Relaxed crystal structures

Ca3IrZn2 (Pnma), relaxed in r2SCAN:
{"group": "Pnma", "cell": {"a": 11.98, "b": 4.226, "c": 12.058}, "sites": [["Ca", "4c", 0.0547, 0.25, 0.1266], ["Ca", "4c", 0.2236, 0.25, 0.7904], ["Ca", "4c", 0.3877, 0.25, 0.0474], ["Ir", "4c", 0.1246, 0.25, 0.3681], ["Zn", "4c", 0.2976, 0.25, 0.485], ["Zn", "4c", 0.4756, 0.25, 0.8123]]}

Ca3IrZn2 (Pnma), relaxed in PBEsol:
{"group": "Pnma", "cell": {"a": 11.882, "b": 4.208, "c": 11.863}, "sites": [["Ca", "4c", 0.0536, 0.25, 0.1266], ["Ca", "4c", 0.2252, 0.25, 0.7899], ["Ca", "4c", 0.3873, 0.25, 0.0482], ["Ir", "4c", 0.1242, 0.25, 0.3687], ["Zn", "4c", 0.2986, 0.25, 0.4868], ["Zn", "4c", 0.4775, 0.25, 0.8119]]}

Mg4Ir2B3 (C2/m), relaxed in r2SCAN:
{"group": "C2/m", "cell": {"a": 8.571, "b": 4.813, "c": 6.863, "beta": 115.55}, "sites": [["Mg", "4i", 0.303, 0, 0.1416], ["Mg", "4i", 0.3065, 0, 0.6563], ["Ir", "4i", 0.0145, 0, 0.7188], ["B", "2a", 0, 0, 0], ["B", "4h", 0, 0.3248, 0.5]]}

MgIr4B4 (P42/n), relaxed in r2SCAN:
{"group": "P4_2/n", "origin": 2, "cell": {"a": 7.447, "c": 4.088}, "sites": [["Mg", "2a", 0.25, 0.25, 0.25], ["Ir", "8g", 0.0963, 0.6356, 0.6396], ["B", "8g", 0.041, 0.9117, 0.6368]]}

MgIr4B4 (P42/n), relaxed in r2SCAN:
{"group": "P4_2/n", "origin": 2, "cell": {"a": 7.469, "c": 4.001}, "sites": [["Mg", "2b", 0.25, 0.25, 0.75], ["Ir", "8g", 0.0938, 0.6379, 0.6314], ["B", "8g", 0.0266, 0.9056, 0.6332]]}
